Relaxed structures: Pnma TlF3(101) on R-3m KLuS2(0001)

1 cell of TlF3(101) on 4 of KLuS2(0001), with [010] along [1-100]; the film is strained by +3.4% and −2.2% in the plane and +0.3% along its normal. The learned potential PET-MAD placed the film on the substrate, for up to three pairs of terminations. DFT then relaxed up to 6 Å on each side of the interface, with the rest of the substrate held and the rest of the film rigid, and the same atoms of each slab alone.

The interface (60 F, 12 K, 12 Lu, 24 S and 20 Tl atoms), relaxed in r2SCAN+rVV10:
128
Lattice="-5.8923 -3.4019 0 3.9282 -6.8038 0 0 0 56" pbc="T T F"
K -0.019 -6.817 7.59
K -1.984 -3.416 7.59
S -1.97 -7.94 9.478
S -3.934 -4.538 9.478
S 0.002 -4.534 9.46
S -1.962 -1.132 9.46
Lu -0.021 -9.082 10.941
Lu -1.985 -5.68 10.941
Lu 1.976 -5.664 10.916
Lu 0.012 -2.262 10.916
S 0.007 -6.799 12.392
S -1.957 -3.397 12.392
S 1.955 -3.407 12.396
S -0.009 -0.005 12.396
K -1.964 -7.938 14.523
K -3.928 -4.536 14.523
K 0 -4.536 14.523
K -1.964 -1.134 14.523
S -1.964 -5.67 16.698
S 1.964 -5.67 16.698
S -3.928 -2.268 16.698
S 0 -2.268 16.698
Lu 0 -6.804 18.149
Lu -1.964 -3.402 18.149
Lu 1.964 -3.402 18.149
Lu 0 0 18.149
S -1.964 -7.938 19.6
S -3.928 -4.536 19.6
S 0 -4.536 19.6
S -1.964 -1.134 19.6
K -1.964 -5.67 21.775
K 1.964 -5.67 21.775
K -3.928 -2.268 21.775
K 0 -2.268 21.775
S -1.969 -10.193 23.924
S -3.928 -6.793 23.923
S -0.023 -6.805 23.924
S -1.98 -3.4 23.915
Lu -1.992 -7.939 25.446
Lu 1.954 -7.934 25.391
Lu -3.951 -4.531 25.423
Lu -0.011 -4.526 25.385
S -0.011 -9.061 26.792
S -1.978 -5.653 26.8
S 1.917 -5.681 26.76
S -0.016 -2.267 26.775
K -1.941 -3.359 28.954
K -0.016 -6.722 29.081
F -2.481 -8.098 29.452
F -4.585 -4.867 30.179
F 2.273 -7.369 30.31
F 0.168 -8.964 30.354
F -1.824 -5.419 30.739
F 0.759 -4.765 30.719
Tl -3.557 -6.716 30.815
Tl -1.77 -9.846 30.852
F -1.024 -2.959 31.293
F -2.228 -8.04 31.956
Tl -2.545 -1.702 32.242
F 0.267 -6.757 32.511
Tl -0.632 -4.727 32.511
F -4.234 -3.068 32.745
F -4.239 -6.193 32.843
F -0.679 -0.624 32.78
F -1.736 -3.143 33.758
F -1.629 -5.914 34.131
F 0.669 -4.748 34.242
F -2.651 -8.423 34.345
Tl -5.514 -3.403 34.749
Tl -3.65 -6.612 35.067
F -0.024 -8.563 35.153
F 2.088 -7.379 35.189
F -3.516 -4.356 35.31
F 0.204 -2.226 35.275
Tl 0.067 -6.294 35.726
Tl -2.014 -2.697 36.007
F -1.995 -7.016 36.545
F 1.733 -4.846 36.559
F -0.947 -4.498 36.65
F -1.796 -9.913 36.921
F 0.645 -7.254 37.559
F -4.126 -5.871 37.825
F -3.079 -3.346 37.928
F -0.917 -2.114 37.928
Tl -3.06 -7.666 38.472
Tl -5.142 -4.074 38.751
F -1.558 -5.981 39.044
F 0.606 -4.756 39.043
F -1.088 -8.594 39.129
F 2.644 -6.419 39.133
Tl -1.431 -3.699 39.428
Tl 0.416 -6.907 39.71
F -3.494 -4.421 40.248
F 0.234 -2.251 40.262
F -2.445 -1.903 40.352
F -3.294 -7.318 40.624
F -0.853 -4.659 41.261
F -5.625 -3.276 41.528
F -0.649 -7.556 41.63
F 1.513 -6.323 41.63
Tl -4.558 -5.072 42.174
Tl -2.712 -8.283 42.453
F -3.056 -3.386 42.746
F -0.892 -2.161 42.745
F -2.607 -5.969 42.828
F 1.143 -3.812 42.837
Tl 1.002 -7.914 43.083
Tl -1.073 -4.316 43.432
F -1.069 -8.628 43.903
F 2.657 -6.475 43.907
F -0.023 -6.118 43.974
F -4.777 -4.702 44.421
F -2.42 -1.974 44.965
F -3.173 -7.475 45.228
F -2.148 -4.92 45.349
F -0.014 -3.686 45.355
Tl -2.127 -9.295 45.79
Tl -4.201 -5.715 46.213
F -0.817 -7.533 46.374
F 1.594 -6.158 46.382
F -4.2 -3.249 46.712
F -0.427 -1.084 46.711
Tl -0.599 -5.148 47.04
Tl 1.191 -8.247 47.09
F -2.595 -5.752 47.708
F 0.921 -3.724 47.713
F -1.78 -3.102 47.899
F 0.282 -6.665 48.445

The strained slab of Pnma TlF3(101) alone (60 F and 20 Tl atoms), relaxed in r2SCAN+rVV10:
80
Lattice="-5.8923 -3.4019 0 3.9282 -6.8038 0 0 0 32" pbc="T T F"
F -2.995 -7.762 6.653
F -4.859 -4.528 7.281
F 0.022 -8.69 7.393
F 2.326 -7.217 7.42
Tl -3.95 -6.296 7.988
Tl -1.983 -9.323 8.053
F -2.395 -4.652 8.263
F -0.442 -3.12 8.418
F 1.405 -4.937 8.618
F -1.923 -7.161 8.825
Tl -2.359 -1.899 8.934
Tl -0.637 -5.226 9.34
F -4.398 -2.801 9.743
F -0.678 -0.607 9.784
F 0.491 -7.025 9.948
F -4.191 -5.764 10.1
F -1.843 -3.078 10.674
F -2.687 -8.414 11.139
F -1.647 -5.9 11.203
F 0.529 -4.649 11.193
Tl -5.528 -3.397 11.666
Tl -3.704 -6.624 12.013
F -0.076 -8.569 12.277
F 2.069 -7.333 12.265
F -3.564 -4.336 12.337
F 0.149 -2.181 12.313
Tl 0.041 -6.274 12.64
Tl -2.04 -2.677 12.922
F -2.021 -6.996 13.46
F 1.707 -4.826 13.474
F -0.973 -4.478 13.564
F -1.822 -9.893 13.836
F 0.619 -7.233 14.473
F -4.152 -5.851 14.74
F -3.105 -3.326 14.842
F -0.943 -2.094 14.842
Tl -3.086 -7.646 15.386
Tl -5.168 -4.054 15.665
F -1.114 -8.574 16.044
F 2.618 -6.399 16.048
F -1.584 -5.961 15.958
F 0.58 -4.736 15.958
Tl -1.457 -3.679 16.343
Tl 0.39 -6.886 16.624
F -3.519 -4.401 17.163
F 0.209 -2.231 17.176
F -2.471 -1.883 17.267
F -3.32 -7.298 17.538
F -0.879 -4.639 18.176
F -1.722 -10.06 18.442
F -0.675 -7.535 18.545
F 1.488 -6.303 18.545
Tl -4.584 -5.051 19.089
Tl -2.738 -8.263 19.368
F -2.633 -5.949 19.743
F -3.082 -3.366 19.661
F -0.918 -2.141 19.66
F 1.117 -3.792 19.752
Tl 0.976 -7.894 19.997
Tl -1.099 -4.296 20.347
F -1.094 -8.608 20.817
F 2.631 -6.455 20.822
F -0.049 -6.098 20.889
F -4.803 -4.681 21.336
F -2.446 -1.954 21.88
F -3.199 -7.455 22.142
F -2.174 -4.9 22.263
F -0.04 -3.666 22.27
Tl -2.153 -9.275 22.705
Tl -4.227 -5.695 23.127
F -0.843 -7.513 23.289
F 1.568 -6.138 23.296
F -4.226 -3.229 23.627
F -0.453 -1.064 23.626
Tl 1.165 -8.226 24.004
Tl -0.625 -5.128 23.955
F -2.62 -5.732 24.623
F 0.895 -3.704 24.628
F -1.806 -3.082 24.814
F 0.256 -6.644 25.36
